Relaxed structures from a DFT study of these cases:
- a single W adatom on bare AlN(10-10)
- a 2-atom W cluster on bare AlN(10-10)
- a 3-atom W cluster on bare AlN(10-10)
- a 4-atom W cluster on bare AlN(10-10)
- a 5-atom W cluster on bare AlN(10-10)
- a 6-atom W cluster on bare AlN(10-10)

They can include metastable forms and reference structures, such as a clean host or a free molecule. Learned potentials proposed many of the starting structures, and made any amorphous part.

A slab (Al48N48W6), relaxed in r2SCAN+rVV10 with the first 48 atoms held:
102
Lattice="10.556 0 0 -4.6852 8.7729 0 0 0 27.4" pbc="T T F"
N 8.3 0.931 2
N 0.482 2.393 2
N 3.22 3.856 2
N 5.958 5.318 2
N -1.861 6.78 2
N 0.877 8.242 2
Al 1.306 0.851 2.201
Al 4.044 2.313 2.201
Al 6.782 3.775 2.201
Al -1.037 5.237 2.201
Al 1.701 6.699 2.201
Al 4.439 8.161 2.201
Al 6.656 0.716 2.763
N 3.024 0.928 2.84
Al -1.162 2.178 2.763
N 5.762 2.39 2.84
Al 1.576 3.64 2.763
N -2.057 3.853 2.84
Al 4.313 5.102 2.763
N 0.681 5.315 2.84
Al -3.505 6.564 2.763
N 3.419 6.777 2.84
Al -0.767 8.026 2.763
N -4.399 8.239 2.84
N 6.92 0.221 4.64
N -0.898 1.683 4.64
N 1.84 3.146 4.64
N 4.577 4.608 4.64
N -3.241 6.07 4.64
N -0.503 7.532 4.64
Al -0.01 0.019 4.68
Al 2.728 1.482 4.68
Al 5.466 2.944 4.68
Al -2.352 4.406 4.68
Al 0.386 5.868 4.68
Al 3.124 7.33 4.68
Al 5.277 0.003 5.512
N 1.644 0.218 5.535
Al 8.015 1.465 5.512
N 4.381 1.681 5.535
Al 0.197 2.927 5.512
N 7.119 3.143 5.535
Al 2.935 4.389 5.512
N -0.699 4.605 5.535
Al 5.672 5.852 5.512
N 2.039 6.067 5.535
Al -2.146 7.314 5.512
N 4.776 7.529 5.535
Al 1.363 0.738 7.334
N 8.282 0.945 7.322
Al 4.112 2.198 7.338
N 0.461 2.405 7.282
N 3.215 3.877 7.307
Al -0.982 5.132 7.335
N 5.948 5.341 7.335
Al 1.763 6.602 7.342
N -1.865 6.801 7.321
Al 4.495 8.043 7.349
N 0.874 8.273 7.344
Al 6.837 3.658 7.35
Al 1.531 3.678 8.125
Al 6.665 0.742 8.241
N 3.029 0.934 8.213
Al -1.18 2.214 8.179
N -2.069 3.889 8.213
Al 4.29 5.133 8.194
N 0.663 5.361 8.22
Al -3.496 6.596 8.216
Al -0.782 8.036 8.211
N -4.402 8.251 8.206
N 5.744 2.398 8.252
N 3.388 6.805 8.263
N 1.811 3.098 9.841
N 9.671 1.646 9.925
Al 2.732 1.477 9.991
N 4.591 4.572 10.009
N -3.192 6.072 10.044
Al 5.818 8.738 10.019
N 6.946 0.218 10.133
Al 5.529 2.928 10.095
Al 8.197 4.361 10.054
Al 0.419 5.849 10.052
Al 3.147 7.291 10.146
N -0.494 7.525 10.05
Al 5.216 0.106 10.734
Al 2.881 4.314 10.723
Al 5.646 5.93 10.685
N 1.626 0.217 10.831
N -0.673 4.556 10.835
Al 8.087 1.585 10.9
Al 0.254 2.812 10.869
N 7.147 3.127 10.877
N 4.806 7.479 10.876
N 4.367 1.7 10.992
N 2.058 5.993 10.979
Al -2.124 7.299 11.071
W 1.55 0.94 12.693
W 3.246 2.532 12.754
W -0.405 4.432 12.823
W 1.812 5.065 12.951
W -0.54 2.043 13.396
W 1.531 3.131 14.401

A slab (Al48N48W6), relaxed in r2SCAN+rVV10 with the first 48 atoms held:
102
Lattice="10.556 0 0 -4.6852 8.7729 0 0 0 27.4" pbc="T T F"
N 8.3 0.931 2
N 0.482 2.393 2
N 3.22 3.856 2
N 5.958 5.318 2
N -1.861 6.78 2
N 0.877 8.242 2
Al 1.306 0.851 2.201
Al 4.044 2.313 2.201
Al 6.782 3.775 2.201
Al -1.037 5.237 2.201
Al 1.701 6.699 2.201
Al 4.439 8.161 2.201
Al 6.656 0.716 2.763
N 3.024 0.928 2.84
Al -1.162 2.178 2.763
N 5.762 2.39 2.84
Al 1.576 3.64 2.763
N -2.057 3.853 2.84
Al 4.313 5.102 2.763
N 0.681 5.315 2.84
Al -3.505 6.564 2.763
N 3.419 6.777 2.84
Al -0.767 8.026 2.763
N -4.399 8.239 2.84
N 6.92 0.221 4.64
N -0.898 1.683 4.64
N 1.84 3.146 4.64
N 4.577 4.608 4.64
N -3.241 6.07 4.64
N -0.503 7.532 4.64
Al -0.01 0.019 4.68
Al 2.728 1.482 4.68
Al 5.466 2.944 4.68
Al -2.352 4.406 4.68
Al 0.386 5.868 4.68
Al 3.124 7.33 4.68
Al 5.277 0.003 5.512
N 1.644 0.218 5.535
Al 8.015 1.465 5.512
N 4.381 1.681 5.535
Al 0.197 2.927 5.512
N 7.119 3.143 5.535
Al 2.935 4.389 5.512
N -0.699 4.605 5.535
Al 5.672 5.852 5.512
N 2.039 6.067 5.535
Al -2.146 7.314 5.512
N 4.776 7.529 5.535
N 8.289 0.949 7.323
Al 4.109 2.196 7.345
N 0.46 2.408 7.329
Al 6.842 3.657 7.345
N 3.196 3.863 7.285
N 5.963 5.342 7.282
Al 1.752 6.596 7.344
N -1.858 6.803 7.323
Al 4.498 8.059 7.343
N 0.866 8.266 7.334
Al 1.368 0.736 7.358
Al -0.973 5.116 7.358
Al 4.284 5.161 8.082
Al 6.663 0.732 8.216
N 3.032 0.948 8.249
Al 9.365 2.186 8.225
N 5.761 2.386 8.241
Al 1.557 3.672 8.178
N 8.481 3.858 8.235
Al -3.519 6.598 8.172
N 3.389 6.825 8.232
Al -0.774 8.047 8.21
N 6.132 8.263 8.238
N 0.677 5.354 8.252
N 4.595 4.583 9.765
N -3.195 6.044 9.946
Al 5.469 2.946 10.041
N 1.845 3.108 9.972
N 6.929 0.215 10.055
Al 2.707 1.436 10.093
N 9.631 1.647 10.062
Al -2.299 4.381 10.077
Al 0.413 5.82 10.131
Al 3.134 7.291 10.096
N -0.477 7.522 10.087
Al -4.678 8.757 10.11
Al 0.152 3.007 10.69
Al 3.019 4.385 10.699
Al 5.671 5.769 10.706
Al -2.224 7.384 10.731
Al 5.241 0.116 10.757
N 1.652 0.183 10.875
N -0.671 4.565 10.877
N 4.809 7.453 10.923
Al 7.994 1.484 11.034
N 4.365 1.696 11.03
N 7.118 3.164 10.978
N 2.071 6.011 10.986
W 6.19 4.098 12.631
W 4.067 3.102 12.724
W 4.756 6.746 12.912
W 2.786 5.482 12.999
W 6.397 5.788 14.423
W 4.376 4.671 14.73

A slab (Al48N48W6, net moment 3 μB), relaxed in PBEsol with the first 48 atoms held:
102
Lattice="10.556 0 0 -4.6852 8.7729 0 0 0 27.4" pbc="T T F"
N 8.3 0.931 2
N 0.482 2.393 2
N 3.22 3.856 2
N 5.958 5.318 2
N -1.861 6.78 2
N 0.877 8.242 2
Al 1.306 0.851 2.201
Al 4.044 2.313 2.201
Al 6.782 3.775 2.201
Al -1.037 5.237 2.201
Al 1.701 6.699 2.201
Al 4.439 8.161 2.201
Al 6.656 0.716 2.763
N 3.024 0.928 2.84
Al -1.162 2.178 2.763
N 5.762 2.39 2.84
Al 1.576 3.64 2.763
N -2.057 3.853 2.84
Al 4.313 5.102 2.763
N 0.681 5.315 2.84
Al -3.505 6.564 2.763
N 3.419 6.777 2.84
Al -0.767 8.026 2.763
N -4.399 8.239 2.84
N 6.92 0.221 4.64
N -0.898 1.683 4.64
N 1.84 3.146 4.64
N 4.577 4.608 4.64
N -3.241 6.07 4.64
N -0.503 7.532 4.64
Al -0.01 0.019 4.68
Al 2.728 1.482 4.68
Al 5.466 2.944 4.68
Al -2.352 4.406 4.68
Al 0.386 5.868 4.68
Al 3.124 7.33 4.68
Al 5.277 0.003 5.512
N 1.644 0.218 5.535
Al 8.015 1.465 5.512
N 4.381 1.681 5.535
Al 0.197 2.927 5.512
N 7.119 3.143 5.535
Al 2.935 4.389 5.512
N -0.699 4.605 5.535
Al 5.672 5.852 5.512
N 2.039 6.067 5.535
Al -2.146 7.314 5.512
N 4.776 7.529 5.535
Al 1.368 0.744 7.337
N 8.289 0.953 7.323
N 0.474 2.416 7.309
Al 6.827 3.666 7.328
N 3.214 3.883 7.335
Al -0.976 5.135 7.329
N 5.945 5.345 7.333
Al 1.761 6.589 7.349
N -1.876 6.802 7.328
Al 4.495 8.052 7.34
N 0.864 8.27 7.349
Al 4.098 2.193 7.352
Al 6.66 0.752 8.234
N 3.001 0.942 8.248
Al -1.171 2.212 8.201
N 5.748 2.42 8.235
Al 1.553 3.662 8.204
N 8.48 3.881 8.177
Al 4.311 5.135 8.232
N 0.659 5.341 8.234
Al -3.518 6.595 8.231
N 3.411 6.806 8.243
Al -0.797 8.04 8.234
N -4.407 8.259 8.212
N -0.851 1.668 9.96
N 1.86 3.109 9.995
Al 8.184 4.4 9.952
N -3.243 6.074 10.042
Al -4.665 8.772 10.002
N 6.959 0.209 10.07
Al 2.774 1.454 10.088
Al 5.434 2.893 10.063
N 4.599 4.604 10.079
Al 0.426 5.854 10.069
Al 3.092 7.274 10.073
N -0.517 7.505 10.066
Al 5.234 0.091 10.716
Al 2.869 4.454 10.739
N 7.148 3.088 10.79
N -0.722 4.548 10.794
N 1.65 0.188 10.949
N 4.397 1.653 10.914
N 2.042 6.028 10.908
N 4.775 7.525 10.889
Al 8.131 1.426 10.975
Al 0.245 2.853 10.952
Al 5.717 5.834 11.01
Al -2.126 7.227 11.094
W 7.339 3.501 12.704
W -1.12 4.501 12.72
W 0.97 0.512 12.816
W 4.861 8.126 12.788
W 9.05 1.795 13.538
W 0.636 2.887 13.536

A slab (Al48N48W6, net moment 3 μB), relaxed in rev-vdW-DF2 with the first 48 atoms held:
102
Lattice="10.556 0 0 -4.6852 8.7729 0 0 0 27.4" pbc="T T F"
N 8.3 0.931 2
N 0.482 2.393 2
N 3.22 3.856 2
N 5.958 5.318 2
N -1.861 6.78 2
N 0.877 8.242 2
Al 1.306 0.851 2.201
Al 4.044 2.313 2.201
Al 6.782 3.775 2.201
Al -1.037 5.237 2.201
Al 1.701 6.699 2.201
Al 4.439 8.161 2.201
Al 6.656 0.716 2.763
N 3.024 0.928 2.84
Al -1.162 2.178 2.763
N 5.762 2.39 2.84
Al 1.576 3.64 2.763
N -2.057 3.853 2.84
Al 4.313 5.102 2.763
N 0.681 5.315 2.84
Al -3.505 6.564 2.763
N 3.419 6.777 2.84
Al -0.767 8.026 2.763
N -4.399 8.239 2.84
N 6.92 0.221 4.64
N -0.898 1.683 4.64
N 1.84 3.146 4.64
N 4.577 4.608 4.64
N -3.241 6.07 4.64
N -0.503 7.532 4.64
Al -0.01 0.019 4.68
Al 2.728 1.482 4.68
Al 5.466 2.944 4.68
Al -2.352 4.406 4.68
Al 0.386 5.868 4.68
Al 3.124 7.33 4.68
Al 5.277 0.003 5.512
N 1.644 0.218 5.535
Al 8.015 1.465 5.512
N 4.381 1.681 5.535
Al 0.197 2.927 5.512
N 7.119 3.143 5.535
Al 2.935 4.389 5.512
N -0.699 4.605 5.535
Al 5.672 5.852 5.512
N 2.039 6.067 5.535
Al -2.146 7.314 5.512
N 4.776 7.529 5.535
Al 1.369 0.743 7.344
N 8.289 0.953 7.329
N 0.474 2.415 7.316
Al 6.828 3.664 7.334
N 3.213 3.882 7.341
Al -0.974 5.134 7.335
N 5.945 5.345 7.338
N -1.876 6.802 7.334
Al 4.495 8.051 7.347
Al 4.098 2.193 7.358
Al 1.761 6.589 7.356
N 0.864 8.27 7.354
Al 6.66 0.75 8.245
Al -1.169 2.209 8.216
N 5.748 2.419 8.246
Al 1.554 3.66 8.218
N 8.481 3.879 8.189
Al 4.31 5.135 8.242
N 0.66 5.34 8.246
Al -3.517 6.595 8.243
Al -0.796 8.041 8.245
N -4.408 8.259 8.225
N 3 0.943 8.261
N 3.411 6.807 8.256
N -0.851 1.67 9.985
N 1.858 3.11 10.016
Al 8.186 4.399 9.966
Al -4.666 8.77 10.02
N 6.96 0.212 10.089
Al 2.77 1.453 10.108
Al 5.436 2.893 10.079
N 4.597 4.603 10.091
Al 0.424 5.854 10.087
N -3.242 6.074 10.059
Al 3.097 7.277 10.095
N -0.514 7.507 10.08
Al 5.237 0.088 10.751
N 7.147 3.095 10.815
Al 2.872 4.453 10.769
N -0.726 4.55 10.821
N 4.397 1.652 10.931
N 2.043 6.029 10.926
N 4.779 7.525 10.917
N 1.645 0.187 10.974
Al 8.125 1.435 10.999
Al 0.243 2.863 10.979
Al 5.714 5.831 11.027
Al -2.121 7.23 11.114
W 7.316 3.517 12.746
W -1.136 4.524 12.763
W 4.859 8.114 12.842
W 0.975 0.505 12.867
W 9.039 1.795 13.58
W 0.634 2.897 13.581

A slab (Al48N48W6), relaxed in PBEsol with the first 48 atoms held:
102
Lattice="10.556 0 0 -4.6852 8.7729 0 0 0 27.4" pbc="T T F"
N 8.3 0.931 2
N 0.482 2.393 2
N 3.22 3.856 2
N 5.958 5.318 2
N -1.861 6.78 2
N 0.877 8.242 2
Al 1.306 0.851 2.201
Al 4.044 2.313 2.201
Al 6.782 3.775 2.201
Al -1.037 5.237 2.201
Al 1.701 6.699 2.201
Al 4.439 8.161 2.201
Al 6.656 0.716 2.763
N 3.024 0.928 2.84
Al -1.162 2.178 2.763
N 5.762 2.39 2.84
Al 1.576 3.64 2.763
N -2.057 3.853 2.84
Al 4.313 5.102 2.763
N 0.681 5.315 2.84
Al -3.505 6.564 2.763
N 3.419 6.777 2.84
Al -0.767 8.026 2.763
N -4.399 8.239 2.84
N 6.92 0.221 4.64
N -0.898 1.683 4.64
N 1.84 3.146 4.64
N 4.577 4.608 4.64
N -3.241 6.07 4.64
N -0.503 7.532 4.64
Al -0.01 0.019 4.68
Al 2.728 1.482 4.68
Al 5.466 2.944 4.68
Al -2.352 4.406 4.68
Al 0.386 5.868 4.68
Al 3.124 7.33 4.68
Al 5.277 0.003 5.512
N 1.644 0.218 5.535
Al 8.015 1.465 5.512
N 4.381 1.681 5.535
Al 0.197 2.927 5.512
N 7.119 3.143 5.535
Al 2.935 4.389 5.512
N -0.699 4.605 5.535
Al 5.672 5.852 5.512
N 2.039 6.067 5.535
Al -2.146 7.314 5.512
N 4.776 7.529 5.535
Al 1.365 0.736 7.342
N 8.282 0.946 7.328
Al 4.113 2.196 7.346
N 0.46 2.404 7.285
N 3.216 3.878 7.309
Al -0.983 5.132 7.34
N 5.947 5.341 7.339
Al 1.764 6.603 7.347
N -1.865 6.803 7.325
N 0.876 8.276 7.35
Al 6.835 3.655 7.358
Al 4.494 8.041 7.356
Al 1.531 3.679 8.125
N 3.03 0.933 8.228
Al -1.178 2.213 8.191
N -2.07 3.889 8.224
Al 4.291 5.133 8.204
N 0.663 5.364 8.232
Al -3.495 6.594 8.227
Al -0.778 8.033 8.224
N -4.404 8.251 8.218
Al 6.668 0.739 8.26
N 5.741 2.397 8.271
N 3.385 6.806 8.281
N 1.812 3.098 9.842
N -0.879 1.652 9.943
Al 2.734 1.473 10.012
N 4.592 4.572 10.021
Al 5.815 8.735 10.037
Al 5.528 2.923 10.12
Al 8.193 4.353 10.067
Al 0.419 5.847 10.071
N -3.187 6.071 10.057
N -0.493 7.524 10.066
N 6.951 0.221 10.157
Al 3.148 7.288 10.167
Al 2.88 4.316 10.728
Al 5.649 5.93 10.701
Al 5.216 0.105 10.759
N 1.626 0.205 10.85
Al 8.097 1.587 10.932
Al 0.272 2.808 10.897
N 7.142 3.13 10.916
N -0.678 4.555 10.854
N 4.803 7.481 10.912
N 4.362 1.703 11.046
N 2.053 5.996 11.025
Al -2.114 7.283 11.107
W 1.526 0.946 12.689
W 3.217 2.555 12.736
W -0.421 4.415 12.828
W 1.798 5.045 12.953
W -0.564 2.03 13.404
W 1.494 3.109 14.404

A slab (Al48N48W6), relaxed in rev-vdW-DF2 with the first 48 atoms held:
102
Lattice="10.556 0 0 -4.6852 8.7729 0 0 0 27.4" pbc="T T F"
N 8.3 0.931 2
N 0.482 2.393 2
N 3.22 3.856 2
N 5.958 5.318 2
N -1.861 6.78 2
N 0.877 8.242 2
Al 1.306 0.851 2.201
Al 4.044 2.313 2.201
Al 6.782 3.775 2.201
Al -1.037 5.237 2.201
Al 1.701 6.699 2.201
Al 4.439 8.161 2.201
Al 6.656 0.716 2.763
N 3.024 0.928 2.84
Al -1.162 2.178 2.763
N 5.762 2.39 2.84
Al 1.576 3.64 2.763
N -2.057 3.853 2.84
Al 4.313 5.102 2.763
N 0.681 5.315 2.84
Al -3.505 6.564 2.763
N 3.419 6.777 2.84
Al -0.767 8.026 2.763
N -4.399 8.239 2.84
N 6.92 0.221 4.64
N -0.898 1.683 4.64
N 1.84 3.146 4.64
N 4.577 4.608 4.64
N -3.241 6.07 4.64
N -0.503 7.532 4.64
Al -0.01 0.019 4.68
Al 2.728 1.482 4.68
Al 5.466 2.944 4.68
Al -2.352 4.406 4.68
Al 0.386 5.868 4.68
Al 3.124 7.33 4.68
Al 5.277 0.003 5.512
N 1.644 0.218 5.535
Al 8.015 1.465 5.512
N 4.381 1.681 5.535
Al 0.197 2.927 5.512
N 7.119 3.143 5.535
Al 2.935 4.389 5.512
N -0.699 4.605 5.535
Al 5.672 5.852 5.512
N 2.039 6.067 5.535
Al -2.146 7.314 5.512
N 4.776 7.529 5.535
Al 1.364 0.736 7.346
N 8.282 0.946 7.334
N 0.46 2.405 7.293
N 3.215 3.878 7.316
Al -0.982 5.13 7.347
N 5.947 5.342 7.344
N -1.866 6.803 7.331
Al 4.113 2.196 7.351
Al 6.837 3.655 7.364
Al 1.765 6.601 7.354
Al 4.495 8.041 7.362
N 0.874 8.275 7.355
Al 1.534 3.676 8.146
N 3.028 0.934 8.237
Al -1.178 2.211 8.207
N -2.069 3.888 8.237
Al 4.292 5.132 8.217
N 0.663 5.362 8.244
Al -3.496 6.593 8.24
Al -0.779 8.034 8.235
N -4.403 8.253 8.232
Al 6.666 0.739 8.268
N 5.742 2.398 8.28
N 3.387 6.806 8.29
N 1.812 3.098 9.873
Al 2.736 1.47 10.025
N 9.672 1.65 9.966
N 4.59 4.571 10.038
Al 5.527 2.923 10.134
Al 8.196 4.356 10.086
Al 0.419 5.848 10.083
N -3.189 6.073 10.074
N -0.496 7.525 10.084
Al 5.82 8.736 10.055
N 6.949 0.22 10.167
Al 3.15 7.29 10.183
Al 5.651 5.923 10.738
Al 5.221 0.099 10.789
Al 2.882 4.316 10.766
N 1.627 0.215 10.881
Al 0.262 2.811 10.92
N 7.143 3.132 10.931
N -0.674 4.559 10.882
N 4.807 7.479 10.929
Al 8.09 1.582 10.963
N 2.052 5.998 11.035
N 4.363 1.698 11.054
Al -2.118 7.284 11.131
W 1.534 0.948 12.742
W 3.242 2.558 12.797
W -0.417 4.437 12.875
W 1.812 5.075 13.007
W -0.568 2.04 13.457
W 1.513 3.129 14.472
